Relaxed surfaces of Rb3Al11O18 (P-3m1)

Miller indices refer to the conventional cell with roughly a = 5.6 Å, c = 14.0 Å. A slab's termination, or an adsorbate's site, needn't be the most stable one. Unless it was free, the lattice is the bulk crystal's, which may come from another functional.

A (01-11) slab (33 Al, 54 O and 9 Rb atoms), relaxed in r2SCAN+rVV10 with the first 34 atoms held:
96
Lattice="5.5754 0 0 -2.7877 14.8292 0 0 0 29.2363" pbc="T T F"
O 0 14.188 12.156
Rb 2.788 8.201 12.515
O 0 2.213 12.875
O 2.788 2.146 13.005
Al 1.388 3.576 13.253
Al 4.187 3.576 13.253
Al 0 0.499 13.465
Rb 0 10.052 13.58
O -1.382 12.522 13.573
O 1.382 12.522 13.573
O 2.788 4.618 13.749
O 0 4.659 13.72
Al 0 13.608 14.051
O 0 7.526 14.45
O 1.481 0.261 14.451
O 4.094 0.261 14.451
Al 2.788 12.06 14.591
Al 2.788 1.572 14.798
Al 0 5.913 15.005
O 1.481 2.883 15.144
O 4.094 2.883 15.144
O 2.788 10.448 15.146
Al 2.788 4.365 15.545
O 0 13.355 15.847
O 2.788 13.315 15.876
O 1.406 5.451 16.023
O 4.169 5.451 16.023
Rb 2.788 7.922 16.016
Al 0 2.645 16.131
Al -1.4 14.397 16.343
Al 1.4 14.397 16.343
O 2.788 0.998 16.591
O 0 0.931 16.721
Rb 0 9.773 17.081
O 2.832 0.457 8.418
O 0.034 0.614 8.502
Rb -0.086 5.59 8.458
O 0.815 11.823 8.682
Al 1.456 1.709 8.84
Rb 2.585 8.469 8.798
Al 4.189 1.705 8.853
O -1.852 10.915 8.894
O 2.819 2.934 8.963
Al 0.089 13.539 9.028
O 0.032 2.948 9.11
Al 2.542 12.018 9.501
O 2.791 5.852 9.716
Al -0.285 10.682 9.707
O -1.511 13.441 9.84
O 0.147 9.043 10.022
O 1.532 13.606 10.047
Al 2.791 4.256 10.327
Al -2.714 14.785 10.268
O 1.354 1.294 10.649
O 4.304 1.322 10.668
Al 0.006 2.78 10.98
O -0.088 11.726 11.235
O 2.677 11.728 11.284
O 1.391 3.878 11.395
O 4.198 3.89 11.394
Al 2.822 1.036 11.639
Rb 0.012 6.485 11.612
Al -1.465 12.766 11.791
Al 1.321 12.804 11.807
O 2.844 14.241 12.049
O 2.807 3.778 17.395
O -0.027 3.731 17.577
Al 4.189 5.168 17.806
Al 1.407 5.149 17.853
Al 2.775 2.084 17.982
O -1.388 14.114 18.141
O 0.003 6.215 18.249
O 1.386 14.151 18.153
O 2.803 6.194 18.281
Al 0.017 0.321 18.612
Rb 2.774 11.577 18.611
O 2.115 8.943 18.702
O 1.297 1.809 18.94
O 4.234 1.91 18.983
Al -0.002 13.602 19.188
Al 0.018 3.203 19.438
Al 2.583 7.524 19.544
O -0.007 11.938 19.453
O 1.411 4.337 19.605
O 4.353 4.589 19.855
Al -0.167 6.466 19.999
O -0.005 0.103 20.425
O 4.119 7.493 20.4
Al 2.825 4.051 20.51
O 2.789 0.081 20.551
Al 1.405 1.258 20.74
Al 4.178 1.262 20.746
O 1.36 6.865 20.664
Rb 0.276 9.719 20.912
O 0.014 2.418 21.119
O 2.801 2.471 21.254

A (02-23) slab (55 Al, 90 O and 15 Rb atoms), relaxed in r2SCAN+rVV10 with the first 65 atoms held:
160
Lattice="5.5754 0 0 -2.7877 31.5625 0 0 0 28.471" pbc="T T F"
Al 2.788 19.105 12.091
O 2.788 4.788 12.24
O -1.481 20.452 12.244
O 1.481 20.452 12.244
O 0 4.74 12.378
Al 1.4 6.191 12.417
Al 4.176 6.191 12.417
Al 2.788 21.977 12.426
Rb 2.788 25.564 12.377
Al 0 14.78 12.513
O 2.788 7.33 12.723
O -1.406 23.121 12.741
O 1.406 23.121 12.741
O 0 7.294 12.757
O 2.788 10.273 13.03
Al 2.788 3.177 13.072
Rb 0 27.55 13.163
O 0 13.264 13.296
Al 0 20.36 13.254
O 1.382 0.416 13.585
O 4.194 0.416 13.585
O 0 16.207 13.603
O 2.788 16.243 13.569
Al 2.788 8.757 13.813
Al 0 1.56 13.9
Al -1.388 17.346 13.909
Al 1.388 17.346 13.909
O 2.788 18.797 13.948
Rb 2.788 29.536 13.949
O 1.307 3.085 14.082
O 4.269 3.085 14.082
O 0 18.749 14.086
Al 0 4.432 14.236
O 1.307 5.779 14.389
O 4.269 5.779 14.389
O 2.788 21.677 14.385
Rb 0 10.891 14.522
O 0 21.629 14.523
Al 0 7.304 14.571
Al -1.4 23.081 14.562
Al 1.4 23.081 14.562
Al 2.788 0.106 14.658
O 1.382 8.448 14.886
O 4.194 8.448 14.886
O 0 24.183 14.902
O 2.788 24.219 14.868
Al 2.788 20.066 15.217
O 2.788 27.162 15.175
Rb 2.788 12.876 15.308
Al 2.788 5.686 15.399
O 0 30.154 15.441
O 2.788 1.534 15.748
O 0 1.57 15.714
O -1.382 17.305 15.73
O 1.382 17.305 15.73
Al 0 18.449 16.045
Al 2.788 25.647 15.958
Al 1.4 2.672 16.054
Al 4.176 2.672 16.054
O 0 4.123 16.093
Rb 0 14.862 16.094
O 2.788 4.075 16.231
O -1.307 19.974 16.227
O 1.307 19.974 16.227
Al 0 21.321 16.38
Rb 2.731 7.714 7.907
O 0.052 2.363 8.109
O 2.829 2.534 8.163
Al 1.41 3.668 8.342
Al 4.246 3.671 8.331
O 0.036 4.882 8.289
O 2.824 4.935 8.431
O -0.054 7.891 8.657
O -1.983 30.536 8.897
Al 0.098 0.724 8.962
O 0.941 29.631 9.289
Al 0.002 6.381 9.413
Rb -0.303 27.075 9.438
Al -0.273 30.782 9.683
O 4.086 0.768 9.807
O 1.54 0.943 9.967
Al 2.867 2.145 9.992
O 0 19.505 10.112
Al 2.514 29.559 10.118
O 4.144 3.527 10.191
O 1.525 3.551 10.206
O 2.788 19.572 10.239
Al 2.793 5.067 10.278
Al -1.394 20.79 10.402
Al 1.394 20.79 10.402
O 0 21.982 10.47
O 1.394 6.191 10.554
O 4.187 6.195 10.565
O 2.788 21.97 10.582
O 3.073 28.105 10.806
Rb -0.615 9.281 10.968
Al 0.001 18.053 11.081
Al 0.039 3.42 11.185
O 0.002 25.144 11.278
O 1.361 15.084 11.421
O 4.199 15.055 11.431
O 2.705 30.863 11.434
O -0.109 30.85 11.485
Rb 2.695 12.577 11.612
Al 0.001 23.508 11.655
Al 1.322 0.428 11.795
Al 4.112 0.392 11.771
Al 2.789 15.905 11.833
O 2.848 1.891 11.854
O -1.48 17.784 11.946
O 0.013 1.842 11.991
O 1.478 17.791 11.951
O 0.002 7.051 16.506
O -1.291 22.625 16.54
O 1.293 22.614 16.529
O 2.84 6.99 16.624
Al 0 24.499 16.63
Al 1.324 8.443 16.676
Al 4.117 8.476 16.695
Rb 0.061 27.816 16.708
Al 2.783 17.055 16.85
O 2.679 9.592 17.022
O -0.087 9.613 17.069
O -1.432 25.299 17.081
O 1.453 25.258 17.097
Al 0.035 5.437 17.277
Al 2.784 22.54 17.383
Rb -2.466 31.001 17.35
O 2.836 15.56 17.659
O 1.403 2.67 17.911
O 4.197 2.69 17.915
O 0.101 12.45 17.946
O -0.001 18.465 17.919
O 2.791 18.52 18.052
Al -1.408 19.744 18.06
Al 1.407 19.738 18.062
Al 2.795 3.785 18.182
O 1.519 5.315 18.265
O 4.146 5.352 18.281
O 0.001 20.869 18.262
O 2.787 21.013 18.335
Al 2.856 6.692 18.475
O 1.533 7.914 18.518
Al -0.297 10.842 18.454
O 4.064 8.107 18.689
Al 2.543 9.535 18.837
Al 0.014 2.451 19.038
Rb 2.539 13.094 19.033
Rb -0.33 15.942 19.116
O 3.71 10.726 19.287
Al 0.088 8.102 19.532
O 0.81 9.867 19.617
O 0.032 0.925 19.756
O 2.82 3.918 20.032
Al 1.408 5.165 20.129
Al 4.238 5.165 20.138
O 0.032 3.964 20.177
Rb 2.826 1.015 20.346
O 2.821 6.317 20.31
O 0.045 6.484 20.377

A (11-20) slab (44 Al, 72 O and 12 Rb atoms), relaxed in r2SCAN+rVV10:
128
Lattice="9.6568 0 0 0 14.0211 0 0 0 27.2252" pbc="T T F"
O 1.957 3.089 7.744
O 7.7 10.932 7.744
O 8.795 1.214 7.964
O 0.862 12.807 7.964
Al 0.532 2.179 8.193
Al 9.125 11.842 8.193
Rb 1.407 5.779 9.076
Rb 8.25 8.242 9.076
Al 2.938 2.807 9.172
Al 6.719 11.214 9.172
Al 7.937 0.612 9.328
O 4.566 3.326 9.279
O 5.091 10.695 9.279
Al 1.72 13.409 9.328
O 1.63 1.232 9.428
O 8.027 12.789 9.428
O 6.202 1.022 9.472
O 9.612 3.279 9.484
O 0.045 10.742 9.484
O 3.455 12.999 9.472
Al 4.828 0 9.873
Rb 4.828 7.011 9.997
O 8.386 5.815 10.331
O 1.271 8.207 10.331
Al 8.504 4.156 10.474
Al 1.153 9.865 10.474
Al 5.453 2.536 10.565
Al 4.204 11.485 10.565
O 2.267 3.414 10.743
O 7.39 10.607 10.743
Al 0.809 2.316 10.819
Al 8.848 11.706 10.819
O 8.835 1.1 10.891
O 4.057 1.21 10.866
O 7.105 3.204 10.88
O 2.552 10.817 10.88
O 5.6 12.811 10.866
O 0.822 12.921 10.891
Al 0 0 12.149
O 9.46 3.285 12.085
O 0.197 10.736 12.085
O 1.452 1.191 12.179
O 4.807 3.275 12.187
Al 3.188 4.05 12.166
O 3.307 5.746 12.246
O 6.349 8.275 12.246
Al 6.469 9.971 12.166
O 4.85 10.746 12.187
O 8.205 12.83 12.179
Al 3.18 0.643 12.277
Al 7.895 2.242 12.251
Rb 0 7.011 12.322
Al 1.762 11.779 12.251
Al 6.476 13.378 12.277
O 6.442 1.125 12.383
O 3.215 12.896 12.383
Rb 6.429 5.616 12.486
Rb 3.228 8.405 12.486
O 8.903 1.158 13.471
O 0.754 12.863 13.471
Al 0.724 2.389 13.646
Al 5.553 2.389 13.579
O 2.34 3.234 13.554
O 7.317 10.787 13.554
Al 4.104 11.633 13.579
Al 8.933 11.633 13.646
O 7.168 3.234 13.671
O 2.488 10.787 13.671
O 4.075 1.158 13.754
O 5.582 12.863 13.754
Rb 1.6 5.616 14.739
Rb 8.057 8.405 14.739
O 1.613 1.125 14.843
O 8.044 12.896 14.843
Al 8.009 0.643 14.948
Rb 4.828 7.011 14.903
Al 1.648 13.378 14.948
O 6.28 1.191 15.047
Al 3.066 2.242 14.974
O 9.635 3.275 15.039
O 8.136 5.746 14.979
O 1.521 8.275 14.979
O 0.022 10.746 15.039
Al 6.591 11.779 14.974
O 3.377 12.83 15.047
Al 4.828 0 15.076
O 4.631 3.285 15.14
Al 8.016 4.05 15.059
Al 1.641 9.971 15.059
O 5.025 10.736 15.14
O 4.006 1.1 16.335
O 2.276 3.204 16.346
O 7.381 10.817 16.346
O 5.65 12.921 16.335
O 8.886 1.21 16.359
Al 5.637 2.316 16.406
Al 4.019 11.706 16.406
O 0.771 12.811 16.359
O 7.095 3.414 16.482
O 2.561 10.607 16.482
Al 0.624 2.536 16.66
Al 9.032 11.485 16.66
Al 3.676 4.156 16.751
Al 5.981 9.865 16.751
O 3.557 5.815 16.894
O 6.099 8.207 16.894
Rb 0 7.011 17.229
Al 0 0 17.352
O 4.784 3.279 17.741
O 4.873 10.742 17.741
O 1.374 1.022 17.753
O 6.459 1.232 17.798
O 3.198 12.789 17.798
O 8.283 12.999 17.753
Al 3.109 0.612 17.897
O 9.394 3.326 17.946
O 0.263 10.695 17.946
Al 6.548 13.409 17.897
Al 7.766 2.807 18.053
Rb 6.235 5.779 18.15
Rb 3.422 8.242 18.15
Al 1.891 11.214 18.053
Al 5.36 2.179 19.032
Al 4.297 11.842 19.032
O 3.966 1.214 19.261
O 5.691 12.807 19.261
O 6.785 3.089 19.481
O 2.872 10.932 19.481

A (01-13) slab (44 Al, 72 O and 12 Rb atoms), relaxed in r2SCAN+rVV10 with the first 52 atoms held:
128
Lattice="5.5754 0 0 -2.7877 20.1597 0 0 0 29.6835" pbc="T T F"
O 0 3.17 12.31
O 2.788 3.169 12.456
Al 0 7.434 12.534
Rb 2.788 9.682 12.525
Rb 0 11.815 12.636
Rb 2.788 13.947 12.747
Al 0 16.195 12.738
O 0 0.301 12.816
O 2.788 0.299 12.962
Al -1.388 19.073 13.242
Al 1.388 19.073 13.242
O 0 17.896 13.315
O 2.788 17.919 13.271
Al 0 1.909 13.613
O 1.406 7.483 13.65
O 4.169 7.483 13.65
Al 2.788 6.298 13.716
O 1.481 4.795 14.03
O 4.094 4.795 14.03
O 0 15.009 13.964
Al 2.788 3.469 14.315
O 1.481 2.144 14.6
O 4.094 2.144 14.6
O 2.788 12.089 14.666
Al 2.788 0.64 14.914
Al 0 5.03 15.017
O -1.382 19.616 14.98
O 1.382 19.616 14.98
O 2.788 9.202 15.315
Al 1.4 8.026 15.388
Al 4.176 8.026 15.388
O 0 9.179 15.358
O 2.788 6.639 15.668
O 0 6.638 15.814
Al 2.788 10.903 15.892
Rb 0 13.151 15.883
Rb 2.788 15.284 15.994
Rb 0 17.417 16.105
Al 2.788 19.665 16.096
O 2.788 3.77 16.174
O 0 3.769 16.32
O 2.788 1.229 16.63
Al 1.388 2.382 16.6
Al 4.187 2.382 16.6
O 0 1.206 16.674
Al 2.788 5.378 16.971
O -1.382 10.952 17.008
O 1.382 10.952 17.008
Al 0 9.767 17.074
O 2.788 18.479 17.322
O 1.307 8.264 17.388
O 4.269 8.264 17.388
Rb -0.081 4.622 7.184
O 2.728 5.131 7.956
O -1.52 12.336 8.279
O 2.791 2.174 8.471
O 0.003 2.228 8.594
Al 1.416 1.006 8.877
Al 4.163 1.005 8.878
Rb -0.495 9.85 8.988
O 0.001 19.942 8.995
Al 2.783 3.885 9.099
O 2.789 20.027 9.075
Al 2.792 12.748 9.459
Al -0.335 12.853 9.488
O -0.032 16.979 9.468
O 1.204 12.021 9.648
O 2.696 14.523 9.579
O -0.063 14.577 9.615
Rb 1.901 6.987 9.716
O 2.754 16.94 9.721
Al -1.438 15.768 9.846
Al 1.342 15.762 9.845
O 4.185 3.996 10.244
Al -0.007 18.573 10.151
Al 0.002 2.826 10.337
O 1.391 4.012 10.26
O 1.306 1.383 10.722
O 4.273 1.378 10.723
O -1.576 12.351 10.764
Al 2.786 20.073 10.917
O -1.456 18.85 11.256
O 1.448 18.847 11.257
O 0.047 8.696 11.394
Al 2.773 17.291 11.519
Al 2.79 1.544 11.689
O -1.419 16.071 11.671
O 1.391 16.065 11.667
O 0.016 5.74 11.936
Al 1.386 4.517 12.013
Al 4.196 4.554 11.971
O 2.785 5.698 12.007
Al 0 6.969 17.644
O 1.289 5.6 17.93
O 4.286 5.6 17.93
O -0.001 15.656 18.226
Al 0 4.098 18.252
O 1.392 2.967 18.364
O 4.184 2.967 18.364
Al 2.788 8.455 18.386
O 2.788 12.593 18.741
Al -1.426 11.367 18.769
Al 1.426 11.367 18.769
Rb 0.004 19.784 18.784
O 0 12.619 18.925
O 0 10.098 19.016
O 2.788 10.066 19.146
Rb 2.789 16.646 19.243
Al 0 14.463 19.388
Al 2.788 3 19.494
O 2.788 7.12 19.543
O 0 7.201 19.601
Al 1.438 5.909 19.771
Al 4.138 5.909 19.771
O 0 4.794 20.022
O 2.788 4.741 20.157
Al 0 8.879 20.488
Al 2.788 13.077 20.473
O 2.789 1.719 20.591
O -1.278 14.1 20.626
O 1.278 14.1 20.626
O -1.541 11.652 20.878
O 1.541 11.652 20.877
Al 0 12.596 20.852
Al 2.788 10.023 21.047
Rb 0.001 2.078 21.185
O 1.438 9.008 21.347
O 4.137 9.008 21.347

A (01-12) slab (33 Al, 54 O and 9 Rb atoms), relaxed in r2SCAN+rVV10 with the first 46 atoms held:
96
Lattice="5.5754 0 0 0 17.0249 0 0 0 27.9041" pbc="T T F"
O 0 0.054 11.841
O 2.788 0.086 11.803
O 2.788 2.667 11.857
O 2.788 5.58 11.927
Al 1.4 6.994 11.927
Al 4.176 6.994 11.927
O 0 14.121 11.907
Al 1.388 1.222 12.001
Al 4.187 1.222 12.001
O 0 2.637 12
O 2.788 11.12 12.02
O 0 5.549 12.071
O 0 8.131 12.125
O 2.788 8.162 12.086
Al 2.788 4.086 12.956
Al 2.788 9.715 12.988
Rb 0 11.921 13.423
O 1.382 1.412 13.812
O 4.194 1.412 13.812
O 1.307 6.833 13.934
O 4.269 6.833 13.934
Al 0 8.369 13.923
Al 0 2.586 13.981
O 1.307 4.122 13.97
O 4.269 4.122 13.97
Al 0 5.478 13.952
Rb 2.788 13.99 13.952
O 1.382 9.543 14.092
O 4.194 9.543 14.092
Rb 0 16.059 14.481
Al 2.788 1.24 14.916
Al 2.788 6.869 14.948
O 0 2.824 15.779
O 2.788 2.793 15.818
O 0 5.406 15.834
O 0 8.318 15.904
Al 1.388 9.733 15.903
Al 4.187 9.733 15.903
O 2.788 16.86 15.884
Al 1.4 3.961 15.978
Al 4.176 3.961 15.978
O 2.788 5.375 15.977
O 2.788 8.288 16.047
O 0 13.859 15.997
O 0 10.901 16.063
O 2.788 10.869 16.101
Rb 2.788 8.274 7.56
O 0 2.845 8
O 0 5.332 7.985
O 2.788 2.963 8.091
Al 1.385 4.151 8.145
Al 4.191 4.151 8.145
O 2.788 5.381 8.127
O 0 8.4 8.138
Al 0 6.934 8.967
Al 0 1.497 9.124
O 1.375 15.692 9.759
O 4.2 15.692 9.759
Al 2.788 2.689 9.944
O 1.496 1.384 9.974
O 4.079 1.384 9.974
O 1.47 4.101 10.016
O 4.105 4.101 10.016
Al 2.788 5.649 9.963
O 1.39 6.772 10.099
O 4.185 6.772 10.099
Al 2.788 16.582 10.116
Rb 0 10.182 10.312
Rb 2.788 13.295 10.422
Al 0 15.497 10.853
Al 0 4.134 11.031
Al 0 6.821 16.873
Al 0 12.483 17.051
Rb 2.788 14.684 17.482
Rb 0 0.773 17.592
O 1.39 4.183 17.805
O 4.185 4.183 17.805
Al 2.788 11.398 17.788
Al 2.788 5.306 17.941
O 1.47 6.854 17.888
O 4.105 6.854 17.888
O 1.496 9.571 17.931
O 4.079 9.571 17.931
Al 2.788 8.266 17.96
O 1.375 12.288 18.145
O 4.2 12.288 18.145
Al 0 9.458 18.78
Al 0 4.021 18.937
O 0 2.555 19.766
O 2.788 5.574 19.777
Al 1.385 6.804 19.759
Al 4.191 6.804 19.759
O 2.788 7.992 19.813
O 0 5.623 19.919
O 0 8.11 19.904
Rb 2.788 2.681 20.344

A (11-21) slab (44 Al, 72 O and 12 Rb atoms), relaxed in r2SCAN+rVV10 with the first 50 atoms held:
128
Lattice="9.6568 0 0 4.8284 14.2956 0 0 0 27.4321" pbc="T T F"
O 6.438 7.032 11.661
Rb 3.219 7.166 11.687
O 8.902 14.024 11.719
Al 0.808 0.992 11.887
Al 5.636 0.994 11.876
O 7.236 1.85 12.039
Al 6.438 8.705 11.994
O 2.407 1.845 12.063
O 4.814 9.458 12.143
O 9.657 9.505 12.153
Al 11.273 10.313 12.313
O 12.876 11.456 12.54
O 8.148 11.56 12.561
Al 6.438 12.095 12.668
Al 9.657 12.665 12.781
Al 12.876 13.234 12.894
O 11.166 13.77 13
O 6.438 13.874 13.021
Al 3.212 0.721 13.248
O 4.828 1.529 13.409
O 9.671 1.576 13.418
O 7.25 9.184 13.522
O 12.078 9.189 13.499
Al 8.047 2.329 13.568
Al 4.02 10.042 13.675
Al 8.849 10.04 13.686
O 10.411 11.305 13.843
Rb 1.609 3.868 13.874
O 8.047 4.002 13.901
O 5.583 11.271 14.014
Rb 4.828 5.245 14.148
O 8.902 13.515 14.282
O 11.266 6.489 14.395
Rb 8.047 6.622 14.422
O 13.731 13.481 14.453
Al 5.636 0.448 14.621
Al 0.808 0.45 14.61
Al 11.266 8.162 14.728
O 2.407 1.306 14.774
O 7.236 1.301 14.797
O 9.643 8.915 14.877
O 4.828 8.962 14.887
Al 6.445 9.769 15.047
O 8.047 10.912 15.275
O 12.976 11.016 15.295
Al 11.266 11.552 15.402
Al 4.828 12.121 15.515
Al 8.047 12.691 15.628
O 6.337 13.226 15.735
O 11.266 13.33 15.755
Rb 13.211 11.464 7.263
O 9.637 2.613 7.875
O 7.448 10.75 7.899
Rb 11.284 4.946 8.332
Al 8.183 3.272 8.435
O 10.568 12.081 8.356
Al 9.004 11.315 8.472
O 4.189 0.181 8.785
O 7.992 4.866 8.855
Rb 7.658 7.472 8.919
O 6.99 2.106 9.012
O 9.047 0.239 9.09
Al 0.754 1.646 9.145
Al 5.463 1.214 9.279
O 2.303 2.461 9.331
O 4.924 10.129 9.276
Al 6.549 10.692 9.446
O 9.528 9.915 9.474
O 10.639 7.183 9.802
O 8.095 12.052 9.911
Al 11.281 12.552 9.885
O 12.989 12.122 9.954
Al 10.689 8.807 10.087
Al 8.069 13.861 10.101
Al 4.761 13.252 10.195
O 6.451 0.036 10.332
O 6.352 14.283 10.27
Al 8.027 1.146 10.447
O 4.804 2.089 10.659
O 9.553 2.124 10.699
Al 3.146 2.876 10.804
O 7.266 9.711 10.76
O 12.046 9.677 10.773
Al 4.061 10.574 10.79
Rb 6.116 4.525 10.958
Al 8.781 10.669 11.007
O 5.617 11.866 11.072
Rb 9.48 5.216 11.333
O 10.405 11.773 11.298
O 3.24 4.485 11.355
O 13.752 14.096 11.647
Al 7.996 0.165 15.984
O 9.6 0.979 16.171
O 4.87 1.104 16.27
Al 3.22 1.944 16.253
O 12.115 8.621 16.295
O 7.249 8.66 16.266
O 3.241 3.635 16.418
Al 3.965 9.63 16.395
Al 8.892 9.421 16.499
Rb 6.687 3.401 16.569
O 5.592 10.797 16.59
Rb 10.486 5.386 16.706
O 10.334 10.75 16.699
O 6.053 6.007 16.763
Al 6.032 7.651 16.937
O 13.853 12.993 17.033
O 8.803 13.093 17.182
Al 5.675 14.148 17.214
O 2.211 1.013 17.507
Al 5.515 0.083 17.687
O 7.285 0.23 17.735
O 9.721 8.392 17.673
O 4.761 8.541 17.689
Al 11.325 8.965 17.856
O 12.762 10.715 17.893
Al 9.517 11.644 17.976
Al 12.43 12.565 17.994
O 8.072 10.703 18.124
Rb 3.898 5.423 18.319
Al 6.362 11.195 18.277
O 6.46 13.051 18.514
Al 7.891 14.14 18.467
O 10.832 12.521 18.673
Al 4.028 9.571 19.015
O 4.499 0.492 19.067
O 12.257 8.617 19.295
O 5.366 10.515 19.513

A (11-22) slab (44 Al, 72 O and 12 Rb atoms), relaxed in r2SCAN+rVV10 with the first 52 atoms held:
128
Lattice="9.6568 0 0 0 15.089 0 0 0 26.4361" pbc="T T F"
Rb 6.438 3.15 11.404
O 3.219 3.276 11.454
O 8.047 10.854 11.467
O 3.32 10.952 11.507
Al 0.808 14.74 11.519
Al 5.636 14.744 11.508
Al 1.609 11.459 11.708
O 2.407 0.458 11.847
O 7.236 0.467 11.824
Rb 0 4.454 11.923
Al 4.828 11.999 11.923
O 2.421 8.442 12.021
O 7.25 8.45 11.999
Al 8.047 12.538 12.137
Al 4.02 9.254 12.337
Al 8.849 9.258 12.327
O 6.337 13.046 12.339
O 6.438 5.633 12.391
Rb 3.219 5.759 12.442
O 1.609 13.144 12.378
O 5.583 10.469 12.721
Al 3.212 14.227 12.809
O 0.754 10.405 12.883
Al 6.438 7.217 13.022
O 0.014 15.037 13.131
O 4.828 14.992 13.113
O 4.814 7.931 13.305
O 0 7.975 13.323
Al 8.047 0.661 13.415
Al 1.616 8.741 13.627
O 4.074 12.563 13.553
O 8.902 12.498 13.715
Rb 1.609 2.12 13.995
O 8.047 2.246 14.045
O 3.219 9.823 14.058
O 8.148 9.922 14.097
Al 0.808 13.714 14.099
Al 5.636 13.71 14.109
Al 6.438 10.429 14.299
O 2.407 14.526 14.415
O 7.236 14.517 14.437
Rb 4.828 3.424 14.513
Al 0 10.969 14.513
O 2.421 7.42 14.589
O 7.25 7.412 14.612
Al 3.219 11.508 14.728
Al 4.02 8.228 14.917
Al 8.849 8.224 14.928
O 1.509 12.016 14.929
O 1.609 4.603 14.982
Rb 8.047 4.729 15.032
O 6.438 12.114 14.969
O 0.227 10.084 8.028
O 9.568 2.31 8.089
O 4.465 14.206 8.33
Al 7.991 2.771 8.503
Rb 8.871 7.045 8.474
Rb 2.061 4.207 8.744
Al 1.659 10.623 8.749
O 9.111 14.667 8.67
O 3.157 11.67 8.828
O 6.987 1.355 8.918
O 7.499 4.306 8.948
O 8.218 12.035 8.941
Al 5.506 0.335 8.996
Al 0.692 0.988 8.96
O 2.345 1.5 9.203
O 7.264 9.432 9.348
Al 6.623 12.472 9.339
O 2.571 9.273 9.392
Al 9.645 13.117 9.413
Al 3.296 13.446 9.406
Al 8.816 10.24 9.474
O 1.613 13.922 9.705
Rb 5.766 6.376 9.812
Al 3.958 10.336 9.855
O 6.552 14.141 9.853
O 1.457 6.498 10.044
O 0.794 11.51 10.108
Al 8.086 0.148 10.17
O 5.517 11.419 10.168
O 4.803 0.941 10.482
Al 1.583 8.131 10.482
O 9.61 1.031 10.628
O 0.022 9.007 10.652
O 4.852 9.04 10.702
Al 3.142 1.696 10.767
Al 6.538 9.699 10.933
O 8.937 13.61 11.026
O 4.106 13.493 11.09
O 0.722 9.475 15.346
O 5.549 9.357 15.41
Al 7.947 13.268 15.503
Al 1.686 6.183 15.67
O 9.633 13.928 15.734
O 4.876 6.847 15.808
O 4.807 13.96 15.784
O 0.026 6.938 15.954
Al 3.245 14.837 15.954
Al 6.399 7.731 16.266
O 4.035 11.458 16.328
O 8.969 11.549 16.268
O 3.371 1.38 16.392
Rb 8.719 1.502 16.624
O 7.933 8.827 16.583
Al 0.87 12.632 16.581
O 3.215 9.046 16.731
Al 1.533 9.521 17.03
Al 4.84 9.851 17.023
Al 5.669 12.728 16.962
O 2.258 13.695 17.044
Al 7.862 10.496 17.097
O 7.221 13.535 17.088
O 2.484 6.379 17.233
Al 8.979 7.543 17.44
O 6.986 3.573 17.488
O 7.498 6.524 17.518
Al 4.137 6.89 17.476
O 6.267 10.932 17.496
O 1.672 11.298 17.608
Rb 2.767 3.671 17.692
Al 3.169 12.344 17.688
O 5.374 8.3 17.766
Al 6.494 5.108 17.933
Rb 5.614 0.833 17.962
O 0.363 8.762 18.106
O 4.918 5.569 18.347
O 4.601 12.883 18.408
